Relaxed structures from a DFT study of the step MoO2Cl2 → MoO2Cl* + Cl* on bare Ru(0001)

They can include metastable forms, forms that only their symmetry keeps from distorting, and reference structures, such as a clean host or a free molecule. Many lattices were held, and may come from another functional. Learned potentials proposed many of the starting structures, and made any amorphous part.

A slab (2 Cl, 1 Mo, 2 O and 64 Ru atoms), relaxed in r2SCAN+rVV10 with the first 32 atoms held:
69
Lattice="10.788 0 0 -5.394 9.3427 0 0 0 20" pbc="T T F"
Ru 0 1.557 4.75
Ru 2.697 1.557 4.75
Ru 5.394 1.557 4.75
Ru 8.091 1.557 4.75
Ru -1.348 3.893 4.75
Ru 1.348 3.893 4.75
Ru 4.045 3.893 4.75
Ru 6.743 3.893 4.75
Ru -2.697 6.228 4.75
Ru 0 6.228 4.75
Ru 2.697 6.228 4.75
Ru 5.394 6.228 4.75
Ru -4.045 8.564 4.75
Ru -1.348 8.564 4.75
Ru 1.348 8.564 4.75
Ru 4.045 8.564 4.75
Ru 1.348 0.779 6.876
Ru 4.045 0.779 6.876
Ru 6.743 0.779 6.876
Ru 9.44 0.779 6.876
Ru 0 3.114 6.876
Ru 2.697 3.114 6.876
Ru 5.394 3.114 6.876
Ru 8.091 3.114 6.876
Ru -1.348 5.45 6.876
Ru 1.348 5.45 6.876
Ru 4.045 5.45 6.876
Ru 6.743 5.45 6.876
Ru -2.697 7.786 6.876
Ru 0 7.786 6.876
Ru 2.697 7.786 6.876
Ru 5.394 7.786 6.876
Ru 0.012 1.552 8.981
Ru 2.706 1.551 9.01
Ru 5.407 1.551 8.994
Ru 8.101 1.556 9.004
Ru -1.347 3.884 8.99
Ru 1.35 3.885 9.002
Ru 4.048 3.89 9.005
Ru 6.751 3.884 9.01
Ru -2.699 6.226 8.994
Ru 0.015 6.22 9.005
Ru 2.702 6.223 9.001
Ru 5.403 6.222 9.009
Ru -4.045 8.556 9.001
Ru -1.338 8.566 9.005
Ru 1.363 8.566 9.003
Ru 4.051 8.557 9.01
Ru 1.334 0.751 11.039
Ru 4.069 0.791 11.036
Ru 6.761 0.793 11.048
Ru 5.422 3.116 11.043
Ru 6.713 5.42 11.045
Ru 4.091 5.475 11.043
Ru 2.729 7.806 11.045
Ru 5.38 7.781 11.045
Ru 9.455 0.787 11.053
Ru -0.038 3.073 11.092
Ru 2.764 3.062 11.097
Ru 8.101 3.096 11.053
Ru -1.375 5.457 11.05
Ru 1.373 5.516 11.099
Ru -2.69 7.787 11.056
Ru -0.008 7.794 11.053
Cl -1.389 7.031 12.983
O 2.685 2.946 13.18
Mo 1.091 3.731 13.204
O 1.387 5.484 13.166
Cl -0.307 3.028 14.843

A slab (2 Cl, 1 Mo, 2 O and 64 Ru atoms), relaxed in rev-vdW-DF2 with the first 32 atoms held:
69
Lattice="10.788 0 0 -5.394 9.3427 0 0 0 20" pbc="T T F"
Ru 0 1.557 4.75
Ru 2.697 1.557 4.75
Ru 5.394 1.557 4.75
Ru 8.091 1.557 4.75
Ru -1.348 3.893 4.75
Ru 1.348 3.893 4.75
Ru 4.045 3.893 4.75
Ru 6.743 3.893 4.75
Ru -2.697 6.228 4.75
Ru 0 6.228 4.75
Ru 2.697 6.228 4.75
Ru 5.394 6.228 4.75
Ru -4.045 8.564 4.75
Ru -1.348 8.564 4.75
Ru 1.348 8.564 4.75
Ru 4.045 8.564 4.75
Ru 1.348 0.779 6.876
Ru 4.045 0.779 6.876
Ru 6.743 0.779 6.876
Ru 9.44 0.779 6.876
Ru 0 3.114 6.876
Ru 2.697 3.114 6.876
Ru 5.394 3.114 6.876
Ru 8.091 3.114 6.876
Ru -1.348 5.45 6.876
Ru 1.348 5.45 6.876
Ru 4.045 5.45 6.876
Ru 6.743 5.45 6.876
Ru -2.697 7.786 6.876
Ru 0 7.786 6.876
Ru 2.697 7.786 6.876
Ru 5.394 7.786 6.876
Ru 0.011 1.552 8.987
Ru 2.705 1.551 9.016
Ru 5.405 1.551 8.998
Ru 8.1 1.558 9.008
Ru -1.347 3.887 8.995
Ru 1.349 3.886 9.008
Ru 4.045 3.891 9.011
Ru 6.75 3.886 9.013
Ru -2.7 6.227 9
Ru 0.014 6.221 9.012
Ru 2.7 6.223 9.007
Ru 5.4 6.222 9.015
Ru -4.046 8.56 9.006
Ru -1.339 8.567 9.011
Ru 1.361 8.567 9.008
Ru 4.05 8.559 9.015
Ru 1.334 0.752 11.056
Ru 4.069 0.792 11.053
Ru 6.758 0.792 11.064
Ru 9.453 0.787 11.068
Ru -0.039 3.077 11.102
Ru 2.764 3.064 11.116
Ru 5.421 3.116 11.058
Ru 8.101 3.098 11.068
Ru 6.713 5.422 11.06
Ru -1.375 5.454 11.066
Ru 1.373 5.515 11.12
Ru 4.088 5.474 11.059
Ru -2.696 7.79 11.072
Ru -0.004 7.798 11.07
Ru 2.726 7.807 11.06
Ru 5.382 7.784 11.06
Cl -1.388 7.033 12.991
O 2.706 2.953 13.202
Mo 1.096 3.731 13.229
O 1.381 5.497 13.19
Cl -0.316 3.012 14.854

A slab (2 Cl, 1 Mo, 2 O and 64 Ru atoms), relaxed in PBEsol with the first 32 atoms held:
69
Lattice="10.788 0 0 -5.394 9.3427 0 0 0 20" pbc="T T F"
Ru 0 1.557 4.75
Ru 2.697 1.557 4.75
Ru 5.394 1.557 4.75
Ru 8.091 1.557 4.75
Ru -1.348 3.893 4.75
Ru 1.348 3.893 4.75
Ru 4.045 3.893 4.75
Ru 6.743 3.893 4.75
Ru -2.697 6.228 4.75
Ru 0 6.228 4.75
Ru 2.697 6.228 4.75
Ru 5.394 6.228 4.75
Ru -4.045 8.564 4.75
Ru -1.348 8.564 4.75
Ru 1.348 8.564 4.75
Ru 4.045 8.564 4.75
Ru 1.348 0.779 6.876
Ru 4.045 0.779 6.876
Ru 6.743 0.779 6.876
Ru 9.44 0.779 6.876
Ru 0 3.114 6.876
Ru 2.697 3.114 6.876
Ru 5.394 3.114 6.876
Ru 8.091 3.114 6.876
Ru -1.348 5.45 6.876
Ru 1.348 5.45 6.876
Ru 4.045 5.45 6.876
Ru 6.743 5.45 6.876
Ru -2.697 7.786 6.876
Ru 0 7.786 6.876
Ru 2.697 7.786 6.876
Ru 5.394 7.786 6.876
Ru 0.012 1.552 8.963
Ru 2.706 1.551 8.992
Ru 5.406 1.551 8.974
Ru 8.101 1.557 8.983
Ru -1.347 3.886 8.971
Ru 1.35 3.886 8.985
Ru 4.046 3.89 8.987
Ru 6.752 3.885 8.988
Ru -2.7 6.226 8.975
Ru 0.016 6.22 8.986
Ru 2.7 6.223 8.985
Ru 5.402 6.223 8.987
Ru -4.045 8.558 8.981
Ru -1.338 8.567 8.985
Ru 1.363 8.567 8.983
Ru 4.051 8.558 8.989
Ru 1.334 0.752 11.005
Ru 4.071 0.792 11.002
Ru 6.76 0.794 11.011
Ru 9.453 0.788 11.015
Ru 5.423 3.116 11.006
Ru 8.1 3.096 11.016
Ru 6.71 5.42 11.008
Ru -1.375 5.46 11.019
Ru 4.093 5.477 11.008
Ru -2.69 7.788 11.021
Ru -0.011 7.797 11.019
Ru 2.729 7.807 11.009
Ru 5.38 7.783 11.007
Ru -0.041 3.072 11.051
Ru 2.766 3.061 11.067
Ru 1.372 5.517 11.07
Cl -1.383 7.032 12.897
O 2.71 2.971 13.123
O 1.384 5.492 13.113
Mo 1.101 3.733 13.154
Cl -0.256 3.029 14.809
